Relaxed point defects in SrIr4Sn6 (I-42m)

Each is one defect in a periodic cell, named by the atoms that it adds and removes. Nearby atoms may have rearranged, and its site needn't be the most stable one. Unless it was free, the lattice is the bulk crystal's, which may come from another functional.

One Sr vacancy (Ir20Sn30Sr4), relaxed in r2SCAN:
54
Lattice="-7.0437 7.0437 0 7.0437 0 -9.6839 -3.5218 -3.5218 -14.5259" pbc="T T T"
Ir 1.176 -1.184 -23.406
Ir -1.184 1.176 -23.406
Sn 2.367 -2.373 -21.44
Sn -2.373 2.367 -21.44
Ir -4.763 2.281 -20.165
Sn 0.001 -3.509 -19.359
Sn -3.509 0.001 -19.359
Sr -0.007 -0.007 -19.405
Ir 2.265 -2.254 -18.619
Ir -2.254 2.265 -18.619
Sn -4.694 2.35 -17.428
Sn -2.329 4.714 -17.419
Sn -2.402 -2.402 -17.3
Sn 1.213 -1.196 -16.488
Sn -1.196 1.213 -16.488
Ir -1.221 -1.221 -15.331
Ir -5.757 1.286 -15.308
Ir 1.256 1.256 -15.306
Sn -3.534 -0.111 -14.546
Sn 3.522 -0.015 -14.501
Sn -7.155 3.51 -14.546
Sr -3.528 3.516 -14.505
Sn -0.015 3.522 -14.501
Ir 1.247 -1.275 -13.758
Ir -1.275 1.247 -13.758
Sn -1.214 -1.214 -12.604
Sn -5.803 1.241 -12.583
Sn 1.175 1.175 -12.583
Sn -1.126 5.917 -12.459
Sn -2.311 2.305 -11.627
Sn -4.739 4.732 -11.627
Ir -2.28 -2.28 -10.488
Ir 2.229 2.229 -10.456
Ir -4.767 2.277 -10.457
Ir -2.306 4.738 -10.48
Sn -3.524 -0.004 -9.7
Sr 0.002 0.002 -9.679
Sn 3.626 0.004 -9.692
Sn -7.048 3.52 -9.7
Sn 0.004 3.626 -9.692
Ir -2.252 2.262 -8.902
Ir -4.782 4.791 -8.902
Sn -2.313 4.731 -7.755
Sn -4.712 2.332 -7.736
Sn 2.266 2.266 -7.727
Sn -1.209 1.196 -6.775
Sn -5.848 5.834 -6.775
Ir -1.25 -1.25 -5.603
Ir 1.232 1.232 -5.584
Sr -3.517 3.526 -4.848
Ir -1.275 1.27 -4.043
Ir -5.774 5.769 -4.043
Sn -2.349 2.341 -1.93
Sn -4.703 4.694 -1.93
